Relaxed structures from a DFT study of Al(CH3CH(CH2)CH3)(CH3) adsorbed on Al-terminated Al3Ti(110)

They can include metastable forms and reference structures, such as a clean host or a free molecule. Learned potentials proposed many of the starting structures, and made any amorphous part.

A slab (Al67C5H12Ti18), relaxed in rev-vdW-DF2 with the first 48 atoms held:
102
Lattice="10.842 0 0 -2.7105 12.9145 0 0 0 27.5" pbc="T T F"
Al 1.355 2.152 6
Al 4.066 2.152 6
Al 6.776 2.152 6
Al 9.487 2.152 6
Al -1.355 6.457 6
Al 1.355 6.457 6
Al 4.066 6.457 6
Al 6.776 6.457 6
Al -1.355 10.762 6
Al 1.355 10.762 6
Al 4.066 10.762 6
Al 6.776 10.762 6
Al 0 0 7.355
Ti 2.711 0 7.355
Al 5.421 0 7.355
Ti 8.132 0 7.355
Ti 0 4.305 7.355
Al 2.71 4.305 7.355
Ti 5.421 4.305 7.355
Al 8.132 4.305 7.355
Al 0 8.61 7.355
Ti 2.711 8.61 7.355
Al 5.421 8.61 7.355
Ti 8.131 8.61 7.355
Al 1.355 2.152 8.71
Al 4.066 2.152 8.71
Al 6.776 2.152 8.71
Al 9.487 2.152 8.71
Al -1.355 6.457 8.71
Al 1.355 6.457 8.71
Al 4.066 6.457 8.71
Al 6.776 6.457 8.71
Al -1.355 10.762 8.71
Al 1.355 10.762 8.71
Al 4.066 10.762 8.71
Al 6.776 10.762 8.71
Ti 0 0 10.066
Al 2.711 0 10.066
Ti 5.421 0 10.066
Al 8.132 0 10.066
Al 0 4.305 10.066
Ti 2.71 4.305 10.066
Al 5.421 4.305 10.066
Ti 8.132 4.305 10.066
Ti 0 8.61 10.066
Al 2.711 8.61 10.066
Ti 5.421 8.61 10.066
Al 8.131 8.61 10.066
Al 1.357 2.151 11.403
Al 4.066 2.156 11.376
Al 9.491 2.151 11.369
Al 1.349 6.463 11.409
Al 4.065 6.464 11.39
Al 6.771 6.457 11.412
Al 9.478 6.454 11.41
Al -1.349 10.758 11.409
Al 1.357 10.767 11.404
Al 4.071 10.763 11.406
Al 6.78 10.761 11.407
Al 6.771 2.145 11.487
Ti 2.715 -0.001 12.772
Ti -0.006 4.306 12.784
Ti 5.398 4.302 12.784
Ti 2.705 8.626 12.783
Ti 8.131 8.607 12.791
Ti 5.447 12.91 12.755
Al 2.678 4.322 12.918
Al 5.444 0.034 12.959
Al 8.126 4.249 12.964
Al -0.003 8.614 12.967
Al 5.422 8.626 12.968
Al -2.695 12.893 12.951
Al 4.013 2.118 13.984
Al 9.529 2.136 13.995
Al 4.011 6.534 14.01
Al 6.792 6.475 14.048
Al 1.35 2.154 14.052
Al 9.481 6.448 14.061
Al 1.333 6.461 14.069
Al -1.35 10.766 14.066
Al 1.361 10.772 14.055
Al 4.077 10.789 14.061
Al 6.774 10.771 14.062
Al 6.817 2.061 14.356
Al 5.178 4.321 15.343
C 6.851 1.836 16.371
H 7.399 0.894 16.542
H 2.601 4.643 16.791
H 5.866 1.738 16.854
H 3.36 2.238 16.893
H 7.407 2.637 16.887
C 4.729 4.639 17.247
H 4.92 5.717 17.409
C 3.265 4.309 17.615
C 3.066 2.803 17.794
H 5.419 4.102 17.923
H 2.013 2.559 18.005
H 3.677 2.43 18.633
H 2.923 6.148 18.744
C 2.832 5.06 18.879
H 1.786 4.835 19.139
H 3.466 4.771 19.733

A slab (Al67C5H12Ti18), relaxed in rev-vdW-DF2 with the first 48 atoms held:
102
Lattice="10.842 0 0 -2.7105 12.9145 0 0 0 27.5" pbc="T T F"
Al 1.355 2.152 6
Al 4.066 2.152 6
Al 6.776 2.152 6
Al 9.487 2.152 6
Al -1.355 6.457 6
Al 1.355 6.457 6
Al 4.066 6.457 6
Al 6.776 6.457 6
Al -1.355 10.762 6
Al 1.355 10.762 6
Al 4.066 10.762 6
Al 6.776 10.762 6
Al 0 0 7.355
Ti 2.711 0 7.355
Al 5.421 0 7.355
Ti 8.132 0 7.355
Ti 0 4.305 7.355
Al 2.71 4.305 7.355
Ti 5.421 4.305 7.355
Al 8.132 4.305 7.355
Al 0 8.61 7.355
Ti 2.711 8.61 7.355
Al 5.421 8.61 7.355
Ti 8.131 8.61 7.355
Al 1.355 2.152 8.71
Al 4.066 2.152 8.71
Al 6.776 2.152 8.71
Al 9.487 2.152 8.71
Al -1.355 6.457 8.71
Al 1.355 6.457 8.71
Al 4.066 6.457 8.71
Al 6.776 6.457 8.71
Al -1.355 10.762 8.71
Al 1.355 10.762 8.71
Al 4.066 10.762 8.71
Al 6.776 10.762 8.71
Ti 0 0 10.066
Al 2.711 0 10.066
Ti 5.421 0 10.066
Al 8.132 0 10.066
Al 0 4.305 10.066
Ti 2.71 4.305 10.066
Al 5.421 4.305 10.066
Ti 8.132 4.305 10.066
Ti 0 8.61 10.066
Al 2.711 8.61 10.066
Ti 5.421 8.61 10.066
Al 8.131 8.61 10.066
Al 1.353 2.154 11.409
Al 4.068 2.154 11.407
Al 6.78 2.153 11.404
Al 9.484 2.153 11.405
Al -1.355 6.457 11.408
Al 1.355 6.457 11.409
Al 4.065 6.458 11.408
Al 6.776 6.457 11.409
Al -1.357 10.761 11.406
Al 1.358 10.761 11.409
Al 4.069 10.762 11.407
Al 6.773 10.762 11.397
Ti 2.711 0 12.781
Ti 8.131 0 12.784
Ti 0 4.302 12.788
Ti 5.422 4.303 12.789
Ti 2.711 8.613 12.788
Ti 8.131 8.613 12.785
Al 0.008 0.003 12.926
Al 5.412 0 12.923
Al 2.711 4.305 12.969
Al 8.131 4.295 12.973
Al 0 8.609 12.968
Al 5.422 8.621 12.973
Al 6.753 2.151 14.046
Al 9.51 2.153 14.046
Al 4.041 10.763 14.047
Al 6.798 10.765 14.035
Al 1.361 2.144 14.065
Al 4.06 2.143 14.062
Al 1.355 6.458 14.063
Al 4.07 6.459 14.061
Al 6.777 6.459 14.061
Al 9.483 6.457 14.06
Al -1.348 10.771 14.057
Al 1.349 10.771 14.064
Al 8.118 -0.001 15.665
H 5.532 0.026 16.335
H 7.981 12.781 16.251
C 9.765 0.073 16.823
C 3.795 12.912 16.848
H 9.855 1.13 17.149
H 7.762 10.29 17.093
H 5.985 10.4 17.119
H 6.558 0.871 17.522
H 3.807 12.017 17.495
C 6.899 10.608 17.703
C 7.016 12.089 18.074
H -1.673 12.06 18.397
H 6.869 9.966 18.597
H 6.124 12.36 18.668
C 8.252 12.317 18.953
H 0.2 0.457 19.257
H 8.223 11.7 19.864

A slab (Al67C5H12Ti18), relaxed in rev-vdW-DF2 with the first 48 atoms held:
102
Lattice="10.842 0 0 -2.7105 12.9145 0 0 0 27.5" pbc="T T F"
Al 1.355 2.152 6
Al 4.066 2.152 6
Al 6.776 2.152 6
Al 9.487 2.152 6
Al -1.355 6.457 6
Al 1.355 6.457 6
Al 4.066 6.457 6
Al 6.776 6.457 6
Al -1.355 10.762 6
Al 1.355 10.762 6
Al 4.066 10.762 6
Al 6.776 10.762 6
Al 0 0 7.355
Ti 2.711 0 7.355
Al 5.421 0 7.355
Ti 8.132 0 7.355
Ti 0 4.305 7.355
Al 2.71 4.305 7.355
Ti 5.421 4.305 7.355
Al 8.132 4.305 7.355
Al 0 8.61 7.355
Ti 2.711 8.61 7.355
Al 5.421 8.61 7.355
Ti 8.131 8.61 7.355
Al 1.355 2.152 8.71
Al 4.066 2.152 8.71
Al 6.776 2.152 8.71
Al 9.487 2.152 8.71
Al -1.355 6.457 8.71
Al 1.355 6.457 8.71
Al 4.066 6.457 8.71
Al 6.776 6.457 8.71
Al -1.355 10.762 8.71
Al 1.355 10.762 8.71
Al 4.066 10.762 8.71
Al 6.776 10.762 8.71
Ti 0 0 10.066
Al 2.711 0 10.066
Ti 5.421 0 10.066
Al 8.132 0 10.066
Al 0 4.305 10.066
Ti 2.71 4.305 10.066
Al 5.421 4.305 10.066
Ti 8.132 4.305 10.066
Ti 0 8.61 10.066
Al 2.711 8.61 10.066
Ti 5.421 8.61 10.066
Al 8.131 8.61 10.066
Al 6.779 2.149 11.411
Al 1.353 2.154 11.407
Al 4.067 2.153 11.407
Al 9.484 2.154 11.395
Al -1.355 6.457 11.409
Al 1.355 6.456 11.41
Al 4.066 6.458 11.407
Al 6.776 6.458 11.409
Al -1.357 10.761 11.4
Al 1.358 10.761 11.407
Al 4.069 10.761 11.401
Al 6.774 10.764 11.404
Ti 2.712 -0.001 12.779
Ti 8.131 0.001 12.798
Ti 0.001 4.302 12.787
Ti 5.423 4.303 12.788
Ti 2.71 8.611 12.787
Ti 8.129 8.616 12.788
Al 0.011 0.003 12.928
Al 2.701 12.912 12.922
Al 2.714 4.306 12.967
Al 8.133 4.299 12.974
Al -0.001 8.602 12.964
Al 5.42 8.621 12.973
Al 9.514 2.154 14.034
Al -1.35 10.762 14.048
Al 4.035 10.76 14.042
Al 6.786 10.768 14.044
Al 1.367 2.146 14.058
Al 4.061 2.141 14.063
Al 6.751 2.161 14.052
Al 1.355 6.455 14.064
Al 4.069 6.46 14.06
Al 6.777 6.461 14.062
Al 9.483 6.456 14.063
Al 1.345 10.767 14.059
Al 8.024 0.053 15.685
H -2.406 12.269 16.081
H 2.73 12.589 16.321
H 9.973 1.537 16.639
C 3.703 12.655 16.831
C 9.556 0.546 16.912
H 6.745 10.68 17.045
C 8.01 12.475 17.088
H 3.838 11.733 17.424
H 1.395 1.079 17.49
H 6.356 0.572 17.557
C 7.526 11.147 17.674
H 8.348 10.419 17.768
C 1.013 0.146 17.934
H 9.07 0.707 17.896
H -0.853 12.358 18.021
H 7.09 11.303 18.674
H 0.657 0.379 18.951

A slab (Al67C5H12Ti18), relaxed in rev-vdW-DF2 with the first 48 atoms held:
102
Lattice="10.842 0 0 -2.7105 12.9145 0 0 0 27.5" pbc="T T F"
Al 1.355 2.152 6
Al 4.066 2.152 6
Al 6.776 2.152 6
Al 9.487 2.152 6
Al -1.355 6.457 6
Al 1.355 6.457 6
Al 4.066 6.457 6
Al 6.776 6.457 6
Al -1.355 10.762 6
Al 1.355 10.762 6
Al 4.066 10.762 6
Al 6.776 10.762 6
Al 0 0 7.355
Ti 2.711 0 7.355
Al 5.421 0 7.355
Ti 8.132 0 7.355
Ti 0 4.305 7.355
Al 2.71 4.305 7.355
Ti 5.421 4.305 7.355
Al 8.132 4.305 7.355
Al 0 8.61 7.355
Ti 2.711 8.61 7.355
Al 5.421 8.61 7.355
Ti 8.131 8.61 7.355
Al 1.355 2.152 8.71
Al 4.066 2.152 8.71
Al 6.776 2.152 8.71
Al 9.487 2.152 8.71
Al -1.355 6.457 8.71
Al 1.355 6.457 8.71
Al 4.066 6.457 8.71
Al 6.776 6.457 8.71
Al -1.355 10.762 8.71
Al 1.355 10.762 8.71
Al 4.066 10.762 8.71
Al 6.776 10.762 8.71
Ti 0 0 10.066
Al 2.711 0 10.066
Ti 5.421 0 10.066
Al 8.132 0 10.066
Al 0 4.305 10.066
Ti 2.71 4.305 10.066
Al 5.421 4.305 10.066
Ti 8.132 4.305 10.066
Ti 0 8.61 10.066
Al 2.711 8.61 10.066
Ti 5.421 8.61 10.066
Al 8.131 8.61 10.066
Al 4.066 2.15 11.383
Al 6.773 2.154 11.405
Al 9.482 2.153 11.368
Al 1.351 6.456 11.406
Al 4.064 6.452 11.404
Al 6.77 6.46 11.408
Al 9.483 6.459 11.406
Al -1.35 10.762 11.41
Al 1.356 10.756 11.393
Al 4.072 10.757 11.403
Al 6.784 10.765 11.41
Al 1.36 2.16 11.484
Ti 2.733 0.005 12.787
Ti -0.027 4.31 12.752
Ti 5.416 4.307 12.774
Ti 2.715 8.596 12.784
Ti 8.131 8.611 12.789
Ti 5.427 12.912 12.781
Al 2.744 12.898 12.909
Al 0.006 0.055 12.971
Al 2.689 4.27 12.954
Al 8.115 4.325 12.951
Al -0.001 8.594 12.969
Al 5.424 8.603 12.965
Al 4.121 2.182 14
Al 9.441 2.167 13.995
Al -1.375 10.736 14.045
Al 1.404 10.694 14.016
Al 6.779 2.15 14.056
Al -1.354 6.448 14.061
Al 1.343 6.43 14.06
Al 4.058 6.449 14.055
Al 6.771 6.454 14.066
Al 4.087 10.757 14.057
Al 6.779 10.771 14.061
Al 1.308 2.259 14.35
Al 0.188 12.907 15.351
H 3.009 12.816 16.314
C 1.297 2.533 16.359
H 0.685 3.436 16.517
H 2.29 2.724 16.797
H 0.824 1.713 16.925
H 1.648 10.863 17.104
C 0.406 12.63 17.302
C 2.931 12.561 17.386
H 3.824 11.972 17.65
H -0.518 12.128 17.649
C 1.641 11.8 17.699
H 3.143 0.69 17.822
H 5.679 0.591 17.955
C 1.593 11.404 19.178
H 0.686 10.824 19.405
H 2.467 10.796 19.458
H 1.586 12.303 19.815

A slab (Al67C5H12Ti18), relaxed in rev-vdW-DF2 with the first 48 atoms held:
102
Lattice="10.842 0 0 -2.7105 12.9145 0 0 0 27.5" pbc="T T F"
Al 1.355 2.152 6
Al 4.066 2.152 6
Al 6.776 2.152 6
Al 9.487 2.152 6
Al -1.355 6.457 6
Al 1.355 6.457 6
Al 4.066 6.457 6
Al 6.776 6.457 6
Al -1.355 10.762 6
Al 1.355 10.762 6
Al 4.066 10.762 6
Al 6.776 10.762 6
Al 0 0 7.355
Ti 2.711 0 7.355
Al 5.421 0 7.355
Ti 8.132 0 7.355
Ti 0 4.305 7.355
Al 2.71 4.305 7.355
Ti 5.421 4.305 7.355
Al 8.132 4.305 7.355
Al 0 8.61 7.355
Ti 2.711 8.61 7.355
Al 5.421 8.61 7.355
Ti 8.131 8.61 7.355
Al 1.355 2.152 8.71
Al 4.066 2.152 8.71
Al 6.776 2.152 8.71
Al 9.487 2.152 8.71
Al -1.355 6.457 8.71
Al 1.355 6.457 8.71
Al 4.066 6.457 8.71
Al 6.776 6.457 8.71
Al -1.355 10.762 8.71
Al 1.355 10.762 8.71
Al 4.066 10.762 8.71
Al 6.776 10.762 8.71
Ti 0 0 10.066
Al 2.711 0 10.066
Ti 5.421 0 10.066
Al 8.132 0 10.066
Al 0 4.305 10.066
Ti 2.71 4.305 10.066
Al 5.421 4.305 10.066
Ti 8.132 4.305 10.066
Ti 0 8.61 10.066
Al 2.711 8.61 10.066
Ti 5.421 8.61 10.066
Al 8.131 8.61 10.066
Al 1.353 2.153 11.412
Al 4.067 2.153 11.402
Al 6.781 2.152 11.396
Al 9.484 2.151 11.415
Al -1.355 6.456 11.408
Al 1.356 6.457 11.409
Al 4.065 6.457 11.407
Al 6.777 6.457 11.409
Al -1.356 10.763 11.401
Al 1.358 10.761 11.408
Al 4.068 10.764 11.417
Al 6.773 10.759 11.383
Ti 2.711 0 12.782
Ti 0 4.302 12.789
Ti 5.422 4.303 12.787
Ti 2.714 8.612 12.787
Ti 8.137 8.61 12.777
Ti 5.416 12.91 12.796
Al 0.006 0.001 12.943
Al 5.409 0.003 12.919
Al 2.71 4.308 12.966
Al 8.133 4.297 12.972
Al 0.006 8.606 12.965
Al 5.427 8.62 12.97
Al 6.748 2.162 14.033
Al -1.337 10.764 14.046
Al 6.807 10.755 14.02
Al 1.357 2.146 14.068
Al 4.054 2.149 14.052
Al 9.504 2.152 14.061
Al 1.358 6.458 14.063
Al 4.073 6.458 14.061
Al 6.781 6.46 14.062
Al 9.484 6.459 14.061
Al 1.356 10.77 14.065
Al 4.045 10.757 14.06
Al 7.934 0.038 15.675
H 5.36 0.387 16.328
H 7.029 10.447 16.278
H 7.747 12.895 16.358
C 6.342 0.46 16.82
C 6.815 12.539 16.837
C 6.987 11.058 17.22
H 6.424 1.472 17.253
H -1.676 11.136 17.324
H 4.861 10.571 17.445
H 3.636 12.671 17.67
H 9.413 0.215 17.768
C 8.313 10.797 17.935
C 5.802 10.512 18.017
H 8.454 9.726 18.156
H 5.958 9.458 18.292
H 5.663 11.091 18.945
H 8.348 11.352 18.887
